Relaxed structures: AgFeF4

In AgFeF4, one Fe atom in 6 was replaced by Mn, Ru or Sn. All runs used one cell of 36 atoms, in which the atoms and the lattice relaxed.

AgFeF4 (Cmcm), spin-polarized, not the ground state, relaxed in r2SCAN:
{"group": "Cmcm", "cell": {"a": 3.896, "b": 11.238, "c": 7.51}, "sites": [["Ag", "4c", 0, 0.2788, 0.25], ["F", "4b", 0, 0.5, 0], ["F", "4c", 0, 0.0527, 0.25], ["F", "8f", 0, 0.1626, 0.5656], ["Fe", "4a", 0, 0, 0]]}

AgFeF4 (Cmcm), spin-polarized, not the ground state, relaxed in PBEsol:
{"group": "Cmcm", "cell": {"a": 3.895, "b": 11.156, "c": 7.503}, "sites": [["Ag", "4c", 0, 0.2819, 0.25], ["F", "4b", 0, 0.5, 0], ["F", "4c", 0, 0.0573, 0.25], ["F", "8f", 0, 0.1637, 0.5698], ["Fe", "4a", 0, 0, 0]]}

AgFeF4 (Cmcm), spin-polarized, not the ground state, relaxed in HSE06:
{"group": "Cmcm", "cell": {"a": 3.9, "b": 11.706, "c": 7.554}, "sites": [["Ag", "4c", 0, 0.2737, 0.25], ["F", "4b", 0, 0.5, 0], ["F", "4c", 0, 0.0481, 0.25], ["F", "8f", 0, 0.1564, 0.5619], ["Fe", "4a", 0, 0, 0]]}

AgFeF4 (Cmcm), spin-polarized, not the ground state, relaxed in HSE12s:
{"group": "Cmcm", "cell": {"a": 3.876, "b": 11.691, "c": 7.509}, "sites": [["Ag", "4c", 0, 0.2729, 0.25], ["F", "4b", 0, 0.5, 0], ["F", "4c", 0, 0.0466, 0.25], ["F", "8f", 0, 0.156, 0.561], ["Fe", "4a", 0, 0, 0]]}

Mn substituting for Fe in AgFeF4 (Cmcm), 1 in 6, spin-polarized, not the ground state, relaxed in r2SCAN:
{"group": "C2/m", "cell": {"a": 11.179, "b": 11.707, "c": 7.535, "beta": 90.19}, "sites": [["Ag", "4i", 0.2209, 0.5, 0.7468], ["Ag", "8j", 0.221, 0.1684, 0.75], ["F", "2b", 0, 0.5, 0], ["F", "2d", 0, 0.5, 0.5], ["F", "4g", 0, 0.1686, 0], ["F", "4h", 0, 0.1673, 0.5], ["F", "4i", 0.0559, 0, 0.2558], ["F", "4i", 0.1563, 0, 0.9378], ["F", "4i", 0.1627, 0, 0.5738], ["F", "8j", 0.0521, 0.3343, 0.2503], ["F", "8j", 0.1636, 0.3337, 0.5656], ["F", "8j", 0.1638, 0.3347, 0.9362], ["Fe", "2c", 0, 0, 0.5], ["Fe", "4g", 0, 0.3336, 0], ["Fe", "4h", 0, 0.3334, 0.5], ["Mn", "2a", 0, 0, 0]]}

Mn substituting for Fe in AgFeF4 (Cmcm), 1 in 6, spin-polarized, not the ground state, relaxed in PBEsol:
{"group": "C2/m", "cell": {"a": 11.223, "b": 11.611, "c": 7.482, "beta": 90.83}, "sites": [["Ag", "4i", 0.2142, 0.5, 0.7498], ["Ag", "8j", 0.223, 0.1685, 0.745], ["F", "2b", 0, 0.5, 0], ["F", "2d", 0, 0.5, 0.5], ["F", "4g", 0, 0.1591, 0], ["F", "4h", 0, 0.166, 0.5], ["F", "4i", 0.0494, 0, 0.2378], ["F", "4i", 0.1548, 0, 0.9378], ["F", "4i", 0.1635, 0, 0.5687], ["F", "8j", 0.0565, 0.3301, 0.2505], ["F", "8j", 0.1627, 0.3312, 0.9345], ["F", "8j", 0.1647, 0.3345, 0.5705], ["Fe", "2c", 0, 0, 0.5], ["Fe", "4g", 0, 0.3325, 0], ["Fe", "4h", 0, 0.3329, 0.5], ["Mn", "2a", 0, 0, 0]]}

Mn substituting for Fe in AgFeF4 (Cmcm), 1 in 6, spin-polarized, not the ground state, relaxed in HSE06:
{"group": "C2/m", "cell": {"a": 11.649, "b": 11.711, "c": 7.579, "beta": 90.68}, "sites": [["Ag", "4i", 0.2267, 0.5, 0.7468], ["Ag", "8j", 0.2262, 0.1688, 0.7507], ["F", "2b", 0, 0.5, 0], ["F", "2d", 0, 0.5, 0.5], ["F", "4g", 0, 0.1681, 0], ["F", "4h", 0, 0.1674, 0.5], ["F", "4i", 0.0528, 0, 0.2573], ["F", "4i", 0.1497, 0, 0.9428], ["F", "4i", 0.1564, 0, 0.5738], ["F", "8j", 0.0475, 0.334, 0.251], ["F", "8j", 0.1574, 0.3337, 0.5642], ["F", "8j", 0.1575, 0.3346, 0.9419], ["Fe", "2c", 0, 0, 0.5], ["Fe", "4g", 0, 0.3335, 0], ["Fe", "4h", 0, 0.3334, 0.5], ["Mn", "2a", 0, 0, 0]]}

Mn substituting for Fe in AgFeF4 (Cmcm), 1 in 6, spin-polarized, not the ground state, relaxed in HSE12s:
{"group": "C2/m", "cell": {"a": 11.632, "b": 11.643, "c": 7.532, "beta": 90.63}, "sites": [["Ag", "4i", 0.2274, 0.5, 0.7467], ["Ag", "8j", 0.2268, 0.1688, 0.7509], ["F", "2b", 0, 0.5, 0], ["F", "2d", 0, 0.5, 0.5], ["F", "4g", 0, 0.1683, 0], ["F", "4h", 0, 0.1673, 0.5], ["F", "4i", 0.0513, 0, 0.2564], ["F", "4i", 0.1494, 0, 0.9429], ["F", "4i", 0.1561, 0, 0.572], ["F", "8j", 0.0462, 0.334, 0.251], ["F", "8j", 0.157, 0.3336, 0.5633], ["F", "8j", 0.1572, 0.3348, 0.9425], ["Fe", "2c", 0, 0, 0.5], ["Fe", "4g", 0, 0.3336, 0], ["Fe", "4h", 0, 0.3333, 0.5], ["Mn", "2a", 0, 0, 0]]}

Ru substituting for Fe in AgFeF4 (Cmcm), 1 in 6, spin-polarized, not the ground state, relaxed in r2SCAN:
{"group": "C2/m", "cell": {"a": 11.28, "b": 11.715, "c": 7.518, "beta": 90.11}, "sites": [["Ag", "4i", 0.2181, 0.5, 0.7503], ["Ag", "8j", 0.223, 0.1678, 0.7467], ["F", "2b", 0, 0.5, 0], ["F", "2d", 0, 0.5, 0.5], ["F", "4g", 0, 0.1662, 0], ["F", "4h", 0, 0.1673, 0.5], ["F", "4i", 0.0576, 0, 0.2531], ["F", "4i", 0.1608, 0, 0.5739], ["F", "4i", 0.169, 0, 0.9426], ["F", "8j", 0.0525, 0.3334, 0.2504], ["F", "8j", 0.1615, 0.3305, 0.9342], ["F", "8j", 0.1627, 0.3344, 0.5653], ["Fe", "2c", 0, 0, 0.5], ["Fe", "4g", 0, 0.3342, 0], ["Fe", "4h", 0, 0.3333, 0.5], ["Ru", "2a", 0, 0, 0]]}

Ru substituting for Fe in AgFeF4 (Cmcm), 1 in 6, spin-polarized, not the ground state, relaxed in PBEsol:
{"group": "C2/m", "cell": {"a": 11.211, "b": 11.72, "c": 7.512, "beta": 90.11}, "sites": [["Ag", "4i", 0.2117, 0.5, 0.7493], ["Ag", "8j", 0.2221, 0.1693, 0.7425], ["F", "2b", 0, 0.5, 0], ["F", "2d", 0, 0.5, 0.5], ["F", "4g", 0, 0.1645, 0], ["F", "4h", 0, 0.1666, 0.5], ["F", "4i", 0.0591, 0, 0.2479], ["F", "4i", 0.1618, 0, 0.5751], ["F", "4i", 0.1668, 0, 0.9369], ["F", "8j", 0.0564, 0.3322, 0.2501], ["F", "8j", 0.1625, 0.3302, 0.9296], ["F", "8j", 0.1644, 0.3351, 0.5674], ["Fe", "2c", 0, 0, 0.5], ["Fe", "4g", 0, 0.3345, 0], ["Fe", "4h", 0, 0.3333, 0.5], ["Ru", "2a", 0, 0, 0]]}

Ru substituting for Fe in AgFeF4 (Cmcm), 1 in 6, spin-polarized, not the ground state, relaxed in HSE06:
{"group": "C2/m", "cell": {"a": 11.736, "b": 11.729, "c": 7.558, "beta": 90.07}, "sites": [["Ag", "4i", 0.2259, 0.5, 0.7506], ["Ag", "8j", 0.2267, 0.1673, 0.7481], ["F", "2b", 0, 0.5, 0], ["F", "2d", 0, 0.5, 0.5], ["F", "4g", 0, 0.1677, 0], ["F", "4h", 0, 0.1673, 0.5], ["F", "4i", 0.0537, 0, 0.255], ["F", "4i", 0.1547, 0, 0.5704], ["F", "4i", 0.1627, 0, 0.945], ["F", "8j", 0.0478, 0.3339, 0.25], ["F", "8j", 0.1554, 0.3316, 0.938], ["F", "8j", 0.1562, 0.3341, 0.5614], ["Fe", "2c", 0, 0, 0.5], ["Fe", "4g", 0, 0.3342, 0], ["Fe", "4h", 0, 0.3335, 0.5], ["Ru", "2a", 0, 0, 0]]}

Ru substituting for Fe in AgFeF4 (Cmcm), 1 in 6, spin-polarized, not the ground state, relaxed in HSE12s:
{"group": "C2/m", "cell": {"a": 11.722, "b": 11.662, "c": 7.517, "beta": 90.11}, "sites": [["Ag", "4i", 0.2267, 0.5, 0.7502], ["Ag", "8j", 0.2274, 0.1674, 0.7486], ["F", "2b", 0, 0.5, 0], ["F", "2d", 0, 0.5, 0.5], ["F", "4g", 0, 0.1681, 0], ["F", "4h", 0, 0.1672, 0.5], ["F", "4i", 0.0531, 0, 0.2555], ["F", "4i", 0.1542, 0, 0.5704], ["F", "4i", 0.1619, 0, 0.9445], ["F", "8j", 0.0461, 0.334, 0.25], ["F", "8j", 0.1552, 0.3322, 0.9393], ["F", "8j", 0.1558, 0.3339, 0.5607], ["Fe", "2c", 0, 0, 0.5], ["Fe", "4g", 0, 0.3344, 0], ["Fe", "4h", 0, 0.3334, 0.5], ["Ru", "2a", 0, 0, 0]]}

Sn substituting for Fe in AgFeF4 (Cmcm), 1 in 6, spin-polarized, not the ground state, relaxed in r2SCAN:
{"group": "C2/m", "cell": {"a": 11.234, "b": 11.834, "c": 7.595, "beta": 90.29}, "sites": [["Ag", "4i", 0.2054, 0.5, 0.742], ["Ag", "8j", 0.2267, 0.173, 0.7406], ["F", "2b", 0, 0.5, 0], ["F", "2d", 0, 0.5, 0.5], ["F", "4g", 0, 0.1661, 0], ["F", "4h", 0, 0.1662, 0.5], ["F", "4i", 0.06, 0, 0.2468], ["F", "4i", 0.1608, 0, 0.5741], ["F", "4i", 0.166, 0, 0.9294], ["F", "8j", 0.0503, 0.3318, 0.2495], ["F", "8j", 0.1631, 0.3327, 0.9343], ["F", "8j", 0.1647, 0.3347, 0.5629], ["Fe", "2c", 0, 0, 0.5], ["Fe", "4g", 0, 0.3375, 0], ["Fe", "4h", 0, 0.3328, 0.5], ["Sn", "2a", 0, 0, 0]]}

Sn substituting for Fe in AgFeF4 (Cmcm), 1 in 6, spin-polarized, not the ground state, relaxed in PBEsol:
{"group": "C2/m", "cell": {"a": 11.195, "b": 11.833, "c": 7.594, "beta": 90.71}, "sites": [["Ag", "4i", 0.2023, 0.5, 0.261], ["Ag", "8j", 0.2244, 0.1735, 0.2643], ["F", "2b", 0, 0.5, 0], ["F", "2d", 0, 0.5, 0.5], ["F", "4g", 0, 0.1666, 0], ["F", "4h", 0, 0.166, 0.5], ["F", "4i", 0.063, 0, 0.7543], ["F", "4i", 0.1608, 0, 0.4284], ["F", "4i", 0.1673, 0, 0.0776], ["F", "8j", 0.055, 0.3318, 0.752], ["F", "8j", 0.1627, 0.3326, 0.0758], ["F", "8j", 0.1651, 0.3353, 0.4384], ["Fe", "2c", 0, 0, 0.5], ["Fe", "4g", 0, 0.3376, 0], ["Fe", "4h", 0, 0.3329, 0.5], ["Sn", "2a", 0, 0, 0]]}

Sn substituting for Fe in AgFeF4 (Cmcm), 1 in 6, spin-polarized, not the ground state, relaxed in HSE12s:
{"group": "C2/m", "cell": {"a": 11.72, "b": 11.822, "c": 7.606, "beta": 92.54}, "sites": [["Ag", "4i", 0.2185, 0.5, 0.7428], ["Ag", "8j", 0.2289, 0.1672, 0.7333], ["F", "2b", 0, 0.5, 0], ["F", "2d", 0, 0.5, 0.5], ["F", "4g", 0, 0.1676, 0], ["F", "4h", 0, 0.1761, 0.5], ["F", "4i", 0.0605, 0, 0.2415], ["F", "4i", 0.157, 0, 0.9346], ["F", "4i", 0.1621, 0, 0.5758], ["F", "8j", 0.0441, 0.3363, 0.2513], ["F", "8j", 0.1545, 0.3329, 0.9501], ["F", "8j", 0.1574, 0.3366, 0.5682], ["Fe", "2c", 0, 0, 0.5], ["Fe", "4g", 0, 0.3373, 0], ["Fe", "4h", 0, 0.334, 0.5], ["Sn", "2a", 0, 0, 0]]}
